Relaxed structures: amorphous SiO2/HfO2 with an oxide layer of 75% Nb and 25% In

Each slab has the added oxide between SiO2 below and HfO2 above. Learned potentials melted, quenched and relaxed it. DFT then relaxed only its middle, for up to 12 steps.

A slab (Hf24In2Nb6O114Si24), relaxed in r2SCAN:
170
Lattice="10.5 0 0 0 10.5 0 0 0 30" pbc="T T F"
O 2.996 5.014 5.258
O 5.246 6.572 5.599
O 5.366 3.873 5.659
Si 4.455 5.193 5.961
O 0.257 4.085 6.222
O 7.318 8.254 6.193
Si 1.819 4.564 6.326
O 7.016 1.911 6.398
O 10.146 8.079 6.547
Si 5.887 7.631 6.684
O 3.101 0.407 6.779
O 2.465 3.141 6.847
Si 5.922 2.995 6.919
O 4.772 8.794 6.936
O 1.563 6.036 6.989
Si 8.675 8.676 7.031
O 8.685 10.321 7.08
Si 8.118 1.306 7.432
Si 0.922 7.451 7.428
O 2.119 8.527 7.365
Si 3.167 1.871 7.527
O 9.255 2.443 7.543
Si 3.418 9.474 7.512
O 4.248 5.209 7.619
O 4.739 2.2 7.675
Si 10.026 3.853 7.676
O 6.521 4.073 8.01
O 9.201 5.213 8.076
O 6.17 6.789 8.057
Si 5.619 5.339 8.529
O 8.483 7.932 8.457
O 7.323 1.287 8.846
O 0.644 3.569 8.83
O 0.328 7.123 8.922
O 2.486 1.594 8.983
Si 9.276 6.598 8.975
O 3.622 9.763 9.115
Si 2.71 0.319 10.013
O 2.986 3.888 10.11
O 5.237 5.317 10.061
Si 7.489 0.445 10.216
Si 1.361 3.893 10.264
O 6.664 9.566 10.302
O 9.073 0.118 10.414
O 8.75 6.263 10.438
O 1.196 10.337 10.429
Si 4.205 4.487 10.991
O 1.081 5.275 11.127
O 6.926 1.457 11.323
O 0.805 2.799 11.297
O 7.504 4.09 11.274
Si 10.353 10.362 11.347
O 3.493 0.507 11.423
Si 7.878 5.629 11.607
O 5.056 3.315 11.699
Si 6.617 2.892 11.951
O 3.553 5.576 12.002
O 6.6 6.606 11.995
In 6.156 8.669 11.988
O 10.23 8.967 12.178
Si 1.962 5.825 12.393
O 10.345 0.922 12.584
O 1.683 7.391 12.58
Si 0.693 2.275 12.82
O 8.575 5.701 13.062
O 2.2 1.932 13.322
Si 0.789 8.508 13.319
Nb 3.313 0.39 13.412
O 5.122 9.906 13.361
O 6.97 2.65 13.489
O 1.955 9.652 13.622
O 7.176 8.397 13.845
O 10.496 3.211 13.931
O 1.867 5.185 13.866
Nb 7.136 6.434 14.167
O 5.318 6.391 14.316
O 4.774 3.57 14.47
O 0.052 8.181 14.718
In 3.669 5.215 14.786
O 7.323 4.671 15.139
Nb 6.352 9.768 15.112
O 3.806 0.877 15.152
Nb 6.332 3.016 15.282
O 6.92 1.089 15.612
Si 0.136 3.217 15.564
O 8.291 6.819 15.738
O 9.929 1.842 16.034
O 8.107 9.443 15.995
O 1.716 3.277 16.093
O 5.323 8.998 16.222
O 10.021 4.505 16.385
Nb 9.708 7.907 16.466
O 5.067 2.739 16.794
Hf 8.611 0.703 16.937
Hf 3.201 1.822 16.921
O 3.348 5.471 16.869
O 6.046 5.728 17.012
O 7.502 3.142 17.093
Hf 7.981 5.204 17.147
O 0.633 6.855 17.07
O 10.03 9.562 17.356
O 2.066 0.328 17.471
Hf 1.371 5.026 17.653
Si 4.695 5.739 17.858
O 8.764 7.213 18.255
O 7.31 0.878 18.463
O 2.285 3.115 18.489
O 4.428 1.315 18.63
Hf 6.155 2.706 18.638
O 4.523 7.14 18.62
Hf 0.94 9.851 18.787
O 9.918 1.053 18.857
O 4.768 4.4 18.852
O 10.349 4.073 18.993
O 7.474 4.736 19.055
O 2.2 5.604 19.402
O 1.956 8.383 19.49
Nb 0.81 2.441 19.599
O 1.771 0.691 20.053
Hf 3.584 7.665 20.25
Hf 8.715 7.911 20.232
Hf 8.345 0.705 20.283
Hf 3.716 0.786 20.407
O 7.346 2.511 20.365
Hf 8.76 4.201 20.409
Hf 3.366 4.283 20.401
O 7.451 9.405 20.366
O 9.997 9.414 20.531
O 4.419 9.468 20.814
O 9.799 2.44 20.935
O 4.56 2.56 20.89
O 9.446 6.051 20.888
O 1.815 3.004 20.994
O 4.373 5.944 21
O 3.324 0.782 22.543
O 8.575 0.782 22.532
O 3.325 4.261 22.541
O 8.576 4.26 22.534
O 3.338 7.771 22.538
O 8.589 7.771 22.529
O 0.605 0.773 22.739
O 5.853 0.773 22.738
O 0.605 4.266 22.739
O 5.854 4.266 22.738
O 0.616 7.769 22.729
O 5.864 7.77 22.726
Hf 4.737 2.52 23.029
Hf 9.989 2.519 23.022
Hf 4.749 6.019 23.02
Hf 10.001 6.017 23.015
Hf 4.748 9.52 23.022
Hf 10.001 9.52 23.014
Hf 2.079 0.77 24.13
Hf 7.332 0.771 24.121
Hf 2.08 4.266 24.129
Hf 7.332 4.266 24.122
Hf 2.087 7.768 24.122
Hf 7.338 7.769 24.114
O 3.375 2.522 24.51
O 8.626 2.521 24.501
O 0.942 6.022 24.546
O 3.383 6.018 24.493
O 6.193 6.024 24.542
O 8.633 6.018 24.484
O 0.941 9.516 24.545
O 3.383 9.522 24.494
O 6.194 9.517 24.544
O 8.634 9.522 24.483
O 0.931 2.519 24.552
O 6.184 2.521 24.55

A slab (Hf24In2Nb6O114Si24), relaxed in r2SCAN:
170
Lattice="10.5 0 0 0 10.5 0 0 0 30" pbc="T T F"
O 10.183 8.895 5.296
O 0.717 1.18 5.519
O 10.373 3.712 5.645
O 9.416 6.224 5.567
O 7.665 4.291 5.917
O 4.187 0.811 6.014
Si 0.645 10.102 5.991
O 5.076 3.48 6.059
Si 9.2 7.764 6.062
O 7.568 8.087 6.116
O 2.205 9.547 6.147
O 2.51 2.918 6.196
Si 9.216 4.729 6.221
Si 0.905 2.618 6.322
O 4.89 8.663 6.469
Si 3.995 2.358 6.588
O 5.842 6.102 6.627
Si 6.223 4.49 6.665
Si 3.746 9.859 6.688
Si 6.169 7.696 6.925
O 10.27 10.38 7.325
O 9.73 7.758 7.597
O 0.59 2.769 7.942
O 9.373 4.705 7.851
O 4.166 2.169 8.208
O 6.368 3.982 8.193
Si 9.988 9.17 8.338
O 3.679 10.112 8.308
O 6.127 0.39 8.49
O 6.428 7.874 8.548
Si 10.389 3.931 8.864
Si 4.596 0.791 8.971
O 0.977 9.071 8.959
O 8.571 9.499 9.015
O 1.137 4.915 9.21
Si 7.383 0.041 9.574
Si 6.082 4.282 9.758
O 6 5.859 9.801
O 8.624 6.492 9.844
Si 7.07 7.02 9.761
O 8.195 1.376 9.995
O 9.826 3.324 10.24
O 2.031 7.128 10.338
Si 1.22 8.522 10.442
O 4.482 0.895 10.545
O 7.322 3.756 10.606
Si 1.503 5.63 10.591
O 4.791 3.866 10.674
Si 8.477 2.685 10.883
O 6.729 10.111 11.021
O 10.237 8.23 11.088
Si 9.428 6.833 11.236
O 7.087 7.739 11.174
O 1.991 9.64 11.278
O 0.098 5.681 11.418
O 2.548 4.843 11.498
Si 4.117 4.715 11.896
Si 4.27 1.282 12.093
O 2.993 2.273 12.096
O 4.806 6.156 12.08
Si 6.838 8.952 12.171
O 8.586 2.66 12.519
O 8.72 6.521 12.641
O 5.632 1.885 12.795
Si 2.559 9.446 12.786
O 3.09 7.941 12.908
O 3.77 0.006 12.976
O 5.604 8.461 13.095
Si 4.508 7.26 13.242
O 8.042 9.302 13.188
O 4.008 4.125 13.426
Hf 9.281 4.823 13.426
O 0.662 4.119 13.499
Nb 2.139 3.068 13.639
O 1.33 9.516 13.817
O 7.384 4.411 13.921
O 1.33 1.496 14.068
Nb 7.013 2.379 14.094
O 4.339 6.5 14.64
O 7.161 0.623 14.719
Si 7.946 9.675 14.786
Nb 0.759 0.079 15.299
O 9.315 5.55 15.298
O 5.848 3.192 15.383
O 2.751 3.352 15.427
O 9.448 10.05 15.353
O 8.531 2.74 15.503
Hf 4.388 4.688 15.501
O 7.282 8.581 15.685
Hf 7.567 4.647 16.021
O 0.693 1.64 16.519
O 5.897 5.597 16.462
O 1.848 9.775 16.471
O 0.332 4.299 16.997
O 0.892 7.199 17.024
O 4.305 8.265 17.099
Nb 10.094 5.978 17.238
In 6.228 7.643 17.156
Hf 9.606 2.451 17.389
O 8.127 6.247 17.388
In 2.091 3.072 17.469
O 3.664 4.502 17.496
Hf 2.541 8.344 17.742
O 8.101 3.765 17.805
O 2.931 1.655 18.727
O 9.33 1.039 18.795
O 6.893 8.665 18.866
O 0.335 3.002 19.055
O 6.04 6.307 19.11
O 3.014 6.722 19.06
O 6.64 0.915 19.184
O 9.759 5.945 19.207
Hf 7.68 5.05 19.355
Hf 4.282 5.153 19.366
O 9.88 8.738 19.387
O 2.319 9.207 19.482
Hf 8.098 10.064 19.554
O 5.907 3.867 19.673
O 3.066 3.816 20.339
Nb 2.891 1.99 20.509
Hf 9.857 2.156 20.549
O 8.286 3.448 20.51
Hf 6.489 2.18 20.59
Nb 9.712 7.436 20.622
Hf 6.248 7.748 20.669
Hf 2.989 7.867 20.738
O 4.705 8.874 20.874
O 1.158 1.277 21.137
O 4.582 1.375 21.116
O 8.032 6.245 21.053
O 0.996 6.944 21.125
O 8.079 8.744 21.129
O 8.212 0.955 21.184
O 4.534 6.28 21.166
O 2.838 2.295 22.807
O 6.337 2.292 22.808
O 9.843 2.297 22.809
O 2.836 7.544 22.806
O 6.34 7.541 22.803
O 9.848 7.546 22.806
O 2.834 5.017 23.004
O 6.337 5.014 23
O 9.838 5.017 23
O 2.839 10.267 23.007
O 6.338 10.264 23.001
O 9.84 10.267 23.006
Hf 1.089 0.882 23.293
Hf 4.587 0.88 23.292
Hf 8.087 0.879 23.293
Hf 1.087 6.134 23.29
Hf 4.585 6.129 23.286
Hf 8.086 6.129 23.288
Hf 2.834 3.544 24.392
Hf 6.334 3.543 24.392
Hf 9.837 3.546 24.393
Hf 2.838 8.793 24.392
Hf 6.338 8.79 24.39
Hf 9.84 8.795 24.394
O 4.586 2.247 24.765
O 8.083 2.248 24.764
O 1.087 2.252 24.765
O 1.083 4.694 24.819
O 4.586 4.689 24.814
O 8.086 4.69 24.815
O 1.087 7.5 24.766
O 4.589 7.495 24.759
O 8.088 7.497 24.759
O 1.09 9.943 24.823
O 4.59 9.937 24.817
O 8.086 9.939 24.818

A slab (Hf24In2Nb6O114Si24), relaxed in r2SCAN:
170
Lattice="10.5 0 0 0 10.5 0 0 0 30" pbc="T T F"
O 1.71 0.561 5.386
O 2.025 3.406 5.513
O 8.828 3.955 5.824
O 2.77 6.049 5.776
O 9.518 6.581 5.766
O 4.935 7.755 5.889
O 2.35 8.626 5.894
O 10.242 9.147 5.86
Si 1.447 2 6.107
O 10.325 1.927 6.229
Si 1.227 9.735 6.229
O 7.623 1.511 6.334
Si 3.375 7.465 6.344
O 7.717 8.217 6.44
Si 2.111 4.739 6.489
Si 9.323 7.994 6.548
Si 8.882 2.516 6.601
Si 9.522 5.212 6.608
Si 6.15 8.318 6.86
O 0.576 4.932 6.988
O 5.924 9.937 6.953
Si 6.875 0.625 7.5
O 2.175 1.933 7.564
O 3.033 4.495 7.785
O 1.116 10.161 7.819
O 8.635 5.38 7.976
O 3.365 7.484 7.969
O 9.944 7.774 8.054
O 8.842 2.826 8.199
O 5.944 7.46 8.24
O 8.086 10.448 8.346
O 5.98 1.523 8.493
Si 1.67 0.915 8.716
Si 8.258 4.146 8.951
Si 4.543 7.228 9.059
O 6.67 3.954 9.174
Si 3.345 4.461 9.354
Si 5.738 2.693 9.547
O 2.916 0.214 9.609
O 4.207 3.128 9.61
Si 10.041 8.073 9.645
O 4.255 5.763 9.722
O 0.913 1.818 9.815
Si 8.409 10.497 9.947
O 9.803 9.655 9.998
O 1.003 7.612 10.2
O 4.275 8.357 10.161
O 2.007 4.207 10.272
O 8.922 4.133 10.418
O 8.773 1.443 10.612
O 7.015 9.959 10.559
O 8.939 7.387 10.652
Si 3.607 9.739 10.759
O 6.167 2.207 10.994
Si 1.458 2.835 10.966
Si 9.029 2.835 11.38
O 4.816 10.322 11.639
O 2.345 9.271 11.732
Si 1.46 7.906 11.751
O 0.071 2.955 11.92
O 2.428 2.311 12.142
Si 6.451 9.86 12.123
Si 8.96 7.941 12.219
O 2.407 6.747 12.407
Si 6.563 2.189 12.527
O 8.208 9.322 12.525
O 0.062 8.014 12.614
O 8.026 2.919 12.657
O 5.907 8.555 13.024
O 6.65 0.703 13.101
O 8.087 6.848 13.105
O 5.421 3.063 13.29
In 1.263 2.284 13.81
O 5.553 6.171 13.755
Si 6.68 7.335 13.756
Hf 3.599 6.478 13.927
O 0.188 3.935 14.541
O 3.315 4.669 14.721
Nb 4.333 3.098 14.784
O 3.059 1.848 14.876
O 0.257 1.17 15.247
O 2.995 7.821 15.178
O 6.98 7.672 15.377
O 10.136 6.463 15.901
O 5.666 2.686 16.038
Nb 10.026 4.602 16.06
O 7.802 4.805 16.374
O 4.907 6.589 16.533
O 9.277 9.623 16.472
Nb 9.741 0.98 16.707
O 9.065 2.833 16.724
O 7.707 0.946 16.8
Nb 6.741 6.302 16.887
In 7.166 9.391 16.942
Hf 3.557 8.024 17.027
O 0.923 4.342 17.209
Hf 10.188 7.938 17.243
O 5.064 9.406 17.176
Nb 7.102 2.817 17.325
O 1.483 8.867 17.298
O 8.081 7.487 17.599
O 5.715 4.436 17.748
O 0.144 1.139 18.426
O 6.027 1.52 18.583
O 0.163 6.549 18.695
O 3.291 6.476 18.716
O 6.109 6.579 18.807
O 3.159 0.98 18.944
O 3.152 3.939 18.909
O 3.295 9.021 18.916
O 7.593 3.389 19.047
O 10.067 9.054 19.136
Hf 1.495 10.075 19.123
Hf 1.229 4.821 19.193
Nb 4.725 5.063 19.177
O 6.868 9.375 19.203
Hf 4.947 10.26 19.159
O 10.008 3.913 19.498
Hf 6.655 7.739 20.347
Hf 6.683 2.237 20.385
Hf 10.307 2.215 20.366
Hf 3.243 2.392 20.353
O 5.075 3.622 20.445
Hf 10.335 7.555 20.408
Hf 3.239 7.652 20.466
O 1.546 3.394 20.697
O 1.545 8.766 20.682
O 4.926 8.823 20.717
O 1.403 0.918 20.828
O 8.451 6.852 20.817
O 4.996 1.044 20.891
O 8.475 1.353 20.855
O 1.504 6.213 20.858
O 4.89 6.242 20.875
O 3.218 2.246 22.541
O 10.211 2.25 22.535
O 6.718 2.253 22.546
O 3.226 7.494 22.536
O 6.733 7.501 22.54
O 10.217 7.496 22.531
O 3.223 4.967 22.736
O 6.722 4.974 22.743
O 10.222 4.968 22.732
O 3.225 10.219 22.728
O 6.723 10.223 22.735
O 10.219 10.222 22.725
Hf 1.47 0.834 23.014
Hf 4.973 0.837 23.026
Hf 8.471 0.842 23.02
Hf 1.472 6.08 23.018
Hf 4.973 6.085 23.025
Hf 8.475 6.089 23.022
Hf 3.219 3.496 24.128
Hf 6.72 3.503 24.132
Hf 10.218 3.497 24.124
Hf 3.224 8.748 24.119
Hf 10.223 8.75 24.114
Hf 6.728 8.751 24.124
O 1.463 2.2 24.489
O 4.966 2.203 24.502
O 8.471 2.208 24.498
O 1.472 7.453 24.484
O 4.978 7.454 24.495
O 8.482 7.457 24.497
O 1.474 9.895 24.539
O 4.973 9.895 24.548
O 8.476 9.901 24.546
O 1.47 4.644 24.552
O 4.967 4.646 24.556
O 8.472 4.651 24.553

A slab (Hf24In2Nb6O114Si24), relaxed in r2SCAN:
170
Lattice="10.5 0 0 0 10.5 0 0 0 30" pbc="T T F"
O 8.546 9.016 5.369
O 9.991 1.163 5.566
O 8.214 6.169 5.599
O 1.482 3.083 5.994
O 9.409 3.753 6.012
Si 7.879 7.685 6.133
Si 9.007 10.452 6.121
O 6.736 4.058 6.195
O 7.59 0.715 6.337
O 2.165 5.665 6.278
O 6.249 7.796 6.288
Si 10.462 2.546 6.355
Si 8.198 4.75 6.442
O 4.088 3.887 6.615
O 3.49 7.952 6.581
Si 2.477 4.132 6.763
O 5.176 10.099 6.804
Si 4.969 8.501 7.026
Si 5.566 3.624 7.243
Si 2.273 7.023 7.176
O 0.841 7.789 7.225
Si 6.334 0.602 7.356
O 9.816 9.944 7.446
O 5.664 2.043 7.556
O 8.616 7.689 7.57
O 10.492 2.224 7.938
Si 10.016 8.405 7.947
O 8.33 4.993 8.059
O 2.137 4.033 8.347
O 5.89 4.426 8.642
O 4.992 8.235 8.615
O 6.987 0.029 8.721
O 2.427 1.266 8.695
O 2.608 6.528 8.701
Si 1.394 2.579 8.854
Si 7.31 4.896 9.323
O 2.636 9.089 9.385
O 10.203 8.419 9.538
Si 3.421 7.675 9.56
Si 5.886 9.645 9.586
O 7.119 6.434 9.747
Si 2.972 0.151 9.77
O 4.623 0.09 9.855
O 1.13 2.72 10.433
O 7.616 3.934 10.563
O 6.627 8.833 10.694
O 4.059 7.228 10.9
Si 7.226 7.343 11.067
O 2.338 0.51 11.186
Si 9.962 8.487 11.156
O 8.738 7.488 11.511
O 9.636 9.948 11.712
Si 1.637 1.882 11.771
O 5.346 2.973 11.76
O 0.728 7.713 11.817
Si 6.957 3.207 11.874
O 7.766 1.798 11.992
O 6.362 6.712 12.214
O 2.82 2.685 12.556
O 0.4 1.553 12.687
Nb 4.58 7.073 12.865
Si 4.373 2.483 12.987
O 4.726 0.905 13.083
Nb 9.062 0.88 13.05
O 7.074 4.126 13.191
O 2.874 7.866 13.17
Si 1.333 7.476 13.29
O 4.358 5.344 13.353
O 5.151 8.867 13.422
O 1.292 5.927 13.874
Si 4.654 10.184 14.121
O 8.07 10.176 14.114
O 9.149 2.073 14.441
O 0.56 8.448 14.351
O 4.726 3.119 14.485
Nb 6.029 4.806 14.676
O 5.769 6.712 14.824
O 3.184 10.287 14.894
Si 1.571 5.845 15.494
O 5.51 10.372 15.5
O 7.529 4.546 15.741
O 2.951 6.629 15.785
Si 0.106 8.174 15.898
Hf 7.515 9.834 16.024
O 0.212 6.548 16.078
In 8.605 2.899 16.199
O 9.205 8.823 16.242
O 1.644 4.491 16.428
O 5.067 4.857 16.448
In 3.563 3.353 16.555
Hf 4.742 7.019 16.565
Nb 3.681 0.066 16.713
O 7.464 1.247 16.738
O 2.217 1.558 16.771
O 6.478 8.32 16.942
O 1.21 8.725 16.974
O 4.021 8.826 17.215
O 4.735 1.612 17.277
O 10.163 2.282 17.421
Nb 0.988 1.442 18.312
O 3.429 4.455 18.403
Hf 6.537 1.462 18.538
O 7.776 3.349 18.486
O 5.212 6.612 18.535
Hf 1.415 5.1 18.628
O 0.073 6.828 18.639
O 2.474 6.901 18.634
O 7.801 10.052 18.567
O 2.545 10.359 18.559
O 0.07 10.194 18.686
O 7.657 6.62 18.838
Nb 1.104 8.451 18.885
Hf 6.464 8.449 18.999
O 1.669 3.016 19.101
Hf 6.344 4.888 19.104
O 5.391 10.422 19.157
O 5.434 2.952 19.4
O 10.173 4.754 19.822
O 10.206 1.572 20.148
Hf 3.594 3.362 20.139
Hf 9.12 6.644 20.128
Hf 9.076 10.247 20.13
Hf 8.986 3.158 20.171
Hf 3.818 6.676 20.151
Hf 3.732 10.122 20.198
O 10.209 8.47 20.343
O 4.918 8.35 20.387
O 7.638 1.45 20.509
O 2.352 8.556 20.543
O 2.339 5.09 20.613
O 4.98 5.073 20.573
O 7.728 8.489 20.646
O 2.967 1.458 20.666
O 7.704 4.886 20.667
O 3.604 3.232 22.282
O 8.854 3.234 22.289
O 3.606 6.731 22.28
O 8.856 6.73 22.288
O 3.605 10.229 22.28
O 8.857 10.231 22.289
O 1.076 3.235 22.477
O 6.328 3.237 22.48
O 1.078 6.735 22.479
O 6.33 6.737 22.482
O 1.077 10.236 22.48
O 6.329 10.238 22.48
Hf 2.191 1.486 22.765
Hf 7.443 1.486 22.772
Hf 2.192 4.985 22.765
Hf 7.444 4.986 22.774
Hf 2.193 8.485 22.765
Hf 7.445 8.486 22.773
Hf 4.856 3.235 23.866
Hf 10.109 3.235 23.871
Hf 4.856 6.735 23.867
Hf 10.109 6.734 23.871
Hf 4.856 10.234 23.865
Hf 10.109 10.235 23.872
O 3.562 1.484 24.235
O 8.813 1.487 24.245
O 3.563 4.987 24.237
O 8.814 4.987 24.247
O 3.563 8.483 24.238
O 8.815 8.482 24.246
O 0.755 1.486 24.293
O 6.003 1.486 24.293
O 0.756 4.984 24.291
O 6.003 4.985 24.294
O 0.755 8.486 24.292
O 6.003 8.488 24.293

A slab (Hf24In2Nb6O114Si24), relaxed in r2SCAN:
170
Lattice="10.5 0 0 0 10.5 0 0 0 30" pbc="T T F"
O 1.194 2.421 5.39
O 9.444 0.815 5.749
O 3.773 2.955 5.815
O 1.853 4.984 5.772
O 1.628 7.661 5.867
O 5.391 8.342 6.024
O 7.312 9.922 6.048
Si 2.246 3.444 6.107
O 3.962 6.274 6.094
O 5.031 0.62 6.164
Si 0.433 1.247 6.211
O 1.341 10.381 6.168
O 9.752 8.802 6.338
Si 2.404 6.354 6.463
O 6.418 5.698 6.595
Si 0.856 8.887 6.606
Si 5.823 9.786 6.637
Si 8.786 10.09 6.601
Si 4.861 2.137 6.722
O 6.269 3.005 6.734
Si 5.295 6.881 6.737
Si 6.443 4.4 7.587
O 0.125 1.775 7.715
O 2.088 3.343 7.706
O 2.34 6.485 8.092
O 1.108 8.76 8.203
O 8.699 10.322 8.216
O 4.353 1.982 8.273
O 5.27 7.155 8.339
O 5.719 9.681 8.266
O 5.158 4.375 8.582
O 7.704 4.504 8.618
Si 0.986 2.712 8.695
Si 1.553 7.498 9.105
Si 5.941 8.342 9.195
O 0.121 3.906 9.342
Si 4.58 3.097 9.425
O 0.264 6.663 9.566
O 7.513 8.352 9.56
Si 8.363 9.752 9.677
O 1.56 1.796 9.86
O 3.123 10.242 10.112
O 3.312 3.605 10.283
Si 7.807 4.562 10.291
Si 0.117 5.226 10.28
O 2.522 7.773 10.329
O 7.496 0.409 10.41
O 5.584 2.342 10.483
O 9.691 9.394 10.526
O 5.093 8.502 10.567
O 8.005 3.018 10.788
Si 2.289 0.867 10.93
O 9.121 5.301 10.854
Si 3.559 8.882 10.863
O 6.576 5.356 11.024
Si 7.001 1.793 11.065
O 1.339 5.068 11.333
O 4.001 5.636 11.55
Si 2.836 4.523 11.557
O 1.072 0.277 11.812
O 3.351 1.514 11.928
Si 10.408 9.688 11.937
Si 5.468 5.378 12.233
O 3.255 9.052 12.44
O 0.637 8.35 12.535
O 6.875 1.484 12.678
O 5.54 3.919 12.93
O 9.278 10.391 12.88
O 2.848 3.779 13.03
Hf 4.428 2.32 13.315
O 5.441 6.575 13.339
Si 2.069 8.403 13.344
O 2.767 7.026 13.836
Nb 8.089 0.682 14.077
O 4.429 0.41 14.17
O 6.974 9.67 14.438
Si 4.304 6.836 14.484
O 7.761 7.082 14.673
O 1.689 9.284 14.659
O 0.577 5.321 14.842
O 9.032 1.856 15.09
In 2.454 4.53 15.086
O 6.373 1.672 15.249
O 3.811 2.828 15.29
O 4.69 8.223 15.285
Nb 5.306 9.986 15.449
O 4.101 5.624 15.485
O 9.354 9.706 15.512
Nb 8.043 8.205 15.936
Nb 0.647 9.172 16.233
O 9.918 7.46 16.335
Nb 5.259 2.499 16.472
Nb 10.382 5.551 16.524
O 8.958 4.456 16.643
O 6.088 4.061 16.887
O 6.806 9.746 16.876
O 1.026 0.298 16.983
O 4.7 0.581 16.985
O 1.383 4.294 17.034
In 9.089 2.435 17.069
O 1.763 7.939 17.152
O 7.535 7.201 17.487
O 7.312 1.947 18.053
Hf 6.194 0.281 18.541
O 10.496 2.368 18.535
O 4.963 2.462 18.597
O 0.043 5.905 18.643
O 10.356 9.12 18.673
O 5.102 8.958 18.77
Hf 6.44 4.001 18.894
O 2.555 5.755 18.921
Hf 0.941 0.567 19.013
O 5.529 5.814 18.983
Hf 1.419 3.939 19.139
Hf 1.472 7.546 19.109
Hf 6.594 7.598 19.138
O 2.345 1.972 19.406
O 2.358 9.619 19.448
O 8.173 4.447 19.565
O 7.542 9.679 19.55
Hf 4.038 2.362 20.413
Hf 9.434 5.68 20.369
Hf 3.986 5.771 20.366
O 8.148 7.304 20.369
Hf 4.006 9.122 20.43
Hf 9.296 9.112 20.382
O 5.065 0.495 20.584
O 2.937 4.033 20.609
O 2.865 7.458 20.633
O 10.495 0.259 20.776
O 5.47 3.876 20.768
O 0.284 4.219 20.782
O 0.161 7.499 20.803
O 5.362 7.507 20.901
O 4.195 2.215 22.5
O 9.445 2.216 22.498
O 4.194 5.718 22.499
O 9.444 5.718 22.497
O 4.194 9.216 22.497
O 9.444 9.219 22.497
O 1.473 2.209 22.695
O 6.723 2.211 22.695
O 1.473 5.708 22.694
O 6.723 5.709 22.696
O 1.472 9.209 22.694
O 6.722 9.209 22.694
Hf 0.359 0.459 22.983
Hf 5.609 0.459 22.982
Hf 0.36 3.959 22.982
Hf 5.61 3.961 22.984
Hf 0.36 7.46 22.98
Hf 5.61 7.46 22.983
Hf 2.945 2.208 24.084
Hf 8.196 2.21 24.084
Hf 2.945 5.709 24.083
Hf 8.196 5.71 24.082
Hf 2.946 9.208 24.082
Hf 8.196 9.209 24.083
O 1.8 0.458 24.509
O 4.241 0.461 24.455
O 7.051 0.459 24.507
O 9.491 0.464 24.456
O 1.8 3.958 24.509
O 4.24 3.963 24.455
O 7.05 3.959 24.511
O 9.491 3.965 24.453
O 1.8 7.458 24.507
O 4.241 7.464 24.456
O 7.051 7.459 24.508
O 9.491 7.465 24.453
